Relaxed surfaces of Y2CoSe (Cmcm)

Miller indices refer to the conventional cell with roughly a = 4.1 Å, b = 22.3 Å, c = 4.0 Å. A slab's termination, or an adsorbate's site, needn't be the most stable one. Unless it was free, the lattice is the bulk crystal's, which may come from another functional.

A (010) slab (4 Co, 4 Se and 8 Y atoms), relaxed in r2SCAN:
16
Lattice="3.9808 0 0 0 8.1309 0 0 0 23.9983" pbc="T T F"
Se 2.986 4.058 7.599
Se 2.986 8.123 7.599
Y 0.995 2.025 8.274
Y 0.995 6.091 8.274
Y 2.986 4.058 10.55
Y 2.986 8.123 10.55
Co 0.995 2.025 11.395
Co 0.995 6.091 11.395
Co 2.986 2.025 12.603
Co 2.986 6.09 12.603
Y 0.995 4.058 13.448
Y 0.995 8.123 13.448
Y 2.986 2.025 15.724
Y 2.986 6.09 15.724
Se 0.995 4.057 16.4
Se 0.995 8.123 16.4
